Relaxed structures: R32 Ni3S2(10-11) on Fd-3m LaRu2(111)

5 cells of Ni3S2(10-11) on 3 of LaRu2(111), with [1-210] along [10-1]; the film is strained by −1.5% and −4.3% in the plane and +3.3% along its normal. The learned potential PET-MAD placed the film on the substrate, for up to three pairs of terminations. DFT then relaxed up to 6 Å on each side of the interface, with the rest of the substrate held and the rest of the film rigid, and the same atoms of each slab alone.

The interface (18 La, 45 Ni, 36 Ru and 30 S atoms), relaxed in r2SCAN+rVV10:
129
Lattice="5.4147 0 0 -2.7073 14.0677 0 0 0 38.4" pbc="T T F"
La 2.704 4.685 6.816
La -0.004 9.374 6.816
La 2.704 14.064 6.816
Ru 2.702 0.001 8.327
Ru 1.372 2.322 8.324
Ru 4.055 2.333 8.327
Ru -0.005 4.69 8.327
Ru -1.336 7.011 8.324
Ru 1.348 7.022 8.327
Ru 2.702 9.38 8.327
Ru -1.36 11.712 8.327
Ru 1.372 11.701 8.324
La 2.695 4.685 10.069
La -0.012 9.374 10.069
La 2.695 14.063 10.069
Ru -0.011 3.122 10.511
Ru 2.696 7.812 10.511
Ru -0.011 12.501 10.511
La 2.7 1.561 11.148
La -0.007 6.25 11.148
La 2.7 10.939 11.148
Ru 0 1.563 12.786
Ru 1.354 3.908 12.786
Ru 4.061 3.908 12.786
Ru 2.707 6.252 12.786
Ru -1.354 8.597 12.786
Ru 1.354 8.597 12.786
Ru 0 10.941 12.786
Ru -1.354 13.286 12.786
Ru 1.354 13.286 12.786
La 0.011 6.32 14.425
La 2.668 1.6 14.485
La 2.573 11.059 14.482
Ru 2.675 4.79 14.831
Ru 5.238 0.14 14.925
Ru -0.085 9.549 14.929
La 2.755 7.977 15.523
La -0.011 3.187 15.572
La -0.184 12.641 15.66
Ru 1.824 5.389 17.145
Ru 4.245 5.512 17.118
Ru 0.276 7.983 17.091
Ru 1.327 0.889 17.239
Ru -1.353 10.379 17.226
Ru 2.793 3.135 17.303
Ru 2.42 12.498 17.295
Ru 4.324 0.662 17.372
Ru 1.076 10.261 17.479
Ru 0.521 6.44 18.89
La 3.267 7.849 18.933
La 0.137 3.316 19.067
Ru 2.866 1.687 19.203
La -0.819 12.811 19.324
Ru 2.237 10.94 19.446
S -1.413 10.006 20.711
Ni 4.739 0.69 21.047
S 1.406 1.277 21.026
S 1.349 7.024 21.032
S 1.602 12.669 21.029
Ni -0.63 6.234 21.209
Ni 2.195 3.274 21.306
S 4.075 4.231 21.265
Ni 0.454 10.79 21.277
Ni 2.16 9.014 21.375
Ni -0.024 2.72 22.237
Ni 2.583 5.593 22.213
Ni -0.141 8.451 22.167
Ni 2.78 11.212 22.184
Ni -0.007 13.963 22.152
S 4.103 1.31 23.29
S 1.356 4.111 23.302
Ni -0.705 4.883 23.339
S 4.056 7.008 23.272
S 1.394 9.788 23.346
S -1.28 12.596 23.326
Ni 2.071 13.301 23.27
Ni 2.051 1.987 23.388
Ni 1.986 7.674 23.378
Ni -0.606 10.525 23.406
Ni 4.724 0.656 25.349
Ni -0.709 6.314 25.336
S 1.354 1.385 25.381
Ni 2.008 3.487 25.361
S 4.061 4.209 25.366
S 1.345 7.007 25.374
Ni 2.01 9.11 25.383
S -1.353 9.833 25.374
Ni -0.7 11.949 25.387
S 1.365 12.645 25.354
Ni -0.071 2.784 26.417
Ni 2.636 5.598 26.417
Ni -0.071 8.411 26.417
Ni 2.636 11.225 26.417
Ni -0.071 14.038 26.417
S 4.061 1.364 27.456
Ni 2.012 2.079 27.473
S 1.354 4.178 27.456
Ni -0.695 4.892 27.473
S 4.061 6.991 27.456
Ni 2.012 7.706 27.473
S 1.354 9.805 27.456
Ni -0.695 10.519 27.473
S -1.353 12.618 27.456
Ni 2.012 13.333 27.473
Ni 4.707 0.731 29.473
S 1.362 1.414 29.506
Ni 2 3.544 29.473
S 4.07 4.228 29.506
Ni -0.707 6.358 29.473
S 1.362 7.041 29.506
Ni 2 9.171 29.473
S -1.345 9.855 29.506
Ni -0.707 11.985 29.473
S 1.362 12.668 29.506
Ni -0.054 2.781 30.58
Ni 2.653 5.594 30.58
Ni -0.054 8.408 30.58
Ni 2.653 11.221 30.58
Ni -0.054 14.035 30.58
Ni 2.128 2.126 31.485
Ni -0.579 4.939 31.485
Ni 2.128 7.753 31.485
Ni -0.579 10.566 31.485
Ni 2.128 13.38 31.485
S 4.099 1.319 31.646
S 1.391 4.133 31.646
S -1.316 6.946 31.646
S 1.391 9.76 31.646
S -1.316 12.573 31.646

The strained slab of R32 Ni3S2(10-11) alone (45 Ni and 30 S atoms), relaxed in r2SCAN+rVV10:
75
Lattice="5.4147 0 0 -2.7073 14.0677 0 0 0 24" pbc="T T F"
S 1.368 1.471 6.742
S 4.075 4.285 6.742
S 1.368 7.098 6.742
S -1.34 9.912 6.742
S 1.368 12.725 6.742
Ni 4.82 0.653 6.939
Ni 2.113 3.466 6.939
Ni -0.595 6.28 6.939
Ni 2.113 9.094 6.939
Ni -0.595 11.907 6.939
Ni 2.629 0.013 7.839
Ni -0.079 2.827 7.839
Ni 2.629 5.641 7.839
Ni -0.079 8.454 7.839
Ni 2.629 11.268 7.839
S 4.044 1.393 8.906
S 1.337 4.207 8.906
S 4.044 7.02 8.906
S 1.337 9.834 8.906
S -1.37 12.647 8.906
Ni 1.981 2.08 8.951
Ni -0.726 4.894 8.951
Ni 1.981 7.707 8.951
Ni -0.726 10.521 8.951
Ni 1.981 13.334 8.951
Ni 4.696 0.706 10.944
Ni 1.989 3.519 10.944
Ni -0.718 6.333 10.944
Ni 1.989 9.147 10.944
Ni -0.718 11.96 10.944
S 1.334 1.423 10.96
S 4.041 4.237 10.96
S 1.334 7.05 10.96
S -1.373 9.864 10.96
S 1.334 12.677 10.96
Ni 2.616 0.004 12.001
Ni -0.092 2.818 12.001
Ni 2.616 5.632 12.001
Ni -0.092 8.445 12.001
Ni 2.616 11.259 12.001
S 4.041 1.398 13.041
S 1.333 4.212 13.041
S 4.041 7.025 13.041
S 1.333 9.839 13.041
S -1.374 12.652 13.041
Ni 1.992 2.113 13.058
Ni -0.716 4.926 13.058
Ni 1.992 7.74 13.058
Ni -0.716 10.553 13.058
Ni 1.992 13.367 13.058
Ni 4.687 0.765 15.058
S 1.342 1.448 15.09
Ni 1.979 3.578 15.058
S 4.049 4.261 15.09
Ni -0.728 6.392 15.058
S 1.342 7.075 15.09
Ni 1.979 9.205 15.058
S -1.366 9.888 15.09
Ni -0.728 12.019 15.058
S 1.342 12.702 15.09
Ni 2.632 0.001 16.165
Ni -0.075 2.815 16.165
Ni 2.632 5.628 16.165
Ni -0.075 8.442 16.165
Ni 2.632 11.255 16.165
Ni 2.108 2.16 17.07
Ni -0.6 4.973 17.07
Ni 2.108 7.787 17.07
Ni -0.6 10.6 17.07
Ni 2.108 13.414 17.07
S 4.078 1.353 17.231
S 1.371 4.167 17.231
S -1.337 6.98 17.231
S 1.37 9.793 17.231
S -1.337 12.607 17.231

The interface (18 La, 45 Ni, 36 Ru and 30 S atoms), relaxed in r2SCAN+rVV10:
129
Lattice="5.4147 0 0 -2.7073 14.0677 0 0 0 38.4" pbc="T T F"
La 2.712 1.558 7.042
La 0.004 6.247 7.042
La 2.712 10.936 7.042
Ru 0.021 3.115 7.069
Ru 2.729 7.804 7.069
Ru 0.021 12.493 7.069
Ru -0.003 1.444 8.816
Ru 1.453 3.965 8.823
Ru 3.977 3.952 8.823
Ru 2.704 6.133 8.816
Ru 1.27 8.641 8.823
Ru -1.254 8.654 8.823
Ru -0.003 10.822 8.816
Ru -1.438 13.33 8.823
Ru 1.453 13.343 8.823
La 2.705 1.56 10.499
La -0.002 6.25 10.499
La 2.705 10.939 10.499
Ru 2.708 4.682 11.194
Ru 0 9.372 11.194
Ru 2.708 14.061 11.194
La -0.001 3.12 11.587
La 2.706 7.81 11.587
La -0.001 12.499 11.587
Ru 1.354 0.781 13.312
Ru 4.061 0.781 13.312
Ru 2.707 3.126 13.312
Ru 1.354 5.471 13.312
Ru 4.061 5.471 13.312
Ru 0 7.815 13.312
Ru -1.354 10.16 13.312
Ru 1.354 10.16 13.312
Ru 2.707 12.505 13.312
La -0.076 3.041 14.833
La 2.697 7.909 14.866
La 0.03 12.473 14.993
Ru 2.632 1.5 15.459
Ru -0.091 6.171 15.539
Ru 2.818 10.945 15.726
La 2.58 4.605 15.992
La 0.078 9.433 16.218
La 2.698 13.825 16.165
Ru 1.298 6.845 17.448
Ru 3.929 6.896 17.428
Ru 1.225 2.2 17.451
Ru 4.163 2.287 17.565
Ru 2.778 0.218 17.84
Ru 2.77 9.219 17.944
Ru -0.312 4.637 18.043
Ru -1.259 11.503 17.982
Ru 1.37 11.595 18.186
La 2.318 4.268 19.325
S 2.628 7.303 19.368
La 0.081 0.152 19.643
S 0.087 12.894 19.584
La 0.033 8.719 19.671
S 2.875 10.625 19.706
S -0.431 5.297 20.281
Ni -0.988 11.512 20.848
Ni 1.481 11.61 21.008
Ni -0.336 3.33 21.079
S 1.622 2.267 21.151
Ni 3.221 6.266 21.289
Ni 0.091 13.746 21.564
Ni 2.991 9.769 21.812
Ni 0.114 6.83 21.898
Ni 0.039 1.152 22.222
Ni 2.798 3.965 22.157
Ni 0.356 9.49 22.398
S -1.251 8.191 22.817
S 1.619 5.558 22.96
Ni 2.092 7.692 23.045
Ni 2.354 1.681 23.127
S 4.279 2.7 23.102
Ni -0.461 4.776 23.099
S 1.747 10.967 23.071
Ni 1.959 13.124 23.067
Ni -0.259 11.809 23.226
S -1.338 13.732 23.183
Ni -0.561 8.886 24.982
Ni 2.159 0.427 25.149
S 1.564 2.533 25.106
Ni -0.476 3.3 25.12
S 4.242 5.392 25.098
Ni 2.187 6.114 25.079
S 1.488 8.197 25.112
S -1.173 10.969 25.092
Ni 2.172 11.69 25.106
S 1.517 13.826 25.135
Ni 0.1 1.159 26.156
Ni 2.808 3.973 26.156
Ni 0.1 6.786 26.156
Ni 2.808 9.6 26.156
Ni 0.1 12.413 26.156
Ni 2.184 1.865 27.213
S 4.233 2.579 27.196
Ni -0.524 4.678 27.213
S 1.525 5.393 27.196
Ni 2.184 7.492 27.213
S -1.182 8.206 27.196
Ni -0.524 10.305 27.213
S 1.525 11.02 27.196
Ni 2.184 13.119 27.213
S -1.182 13.833 27.196
Ni 2.171 0.399 29.213
S 1.534 2.529 29.245
Ni -0.536 3.213 29.213
S 4.241 5.343 29.245
Ni 2.171 6.026 29.213
S 1.534 8.156 29.245
Ni -0.536 8.84 29.213
S -1.174 10.97 29.245
Ni 2.171 11.653 29.213
S 1.534 13.783 29.245
Ni 0.117 1.163 30.32
Ni 2.825 3.976 30.32
Ni 0.117 6.79 30.32
Ni 2.825 9.603 30.32
Ni 0.117 12.417 30.32
Ni 2.3 1.817 31.225
Ni -0.408 4.631 31.225
Ni 2.3 7.444 31.225
Ni -0.408 10.258 31.225
Ni 2.3 13.072 31.225
S 4.27 2.624 31.386
S 1.563 5.438 31.386
S -1.145 8.251 31.386
S 1.563 11.065 31.386
S -1.145 13.879 31.386
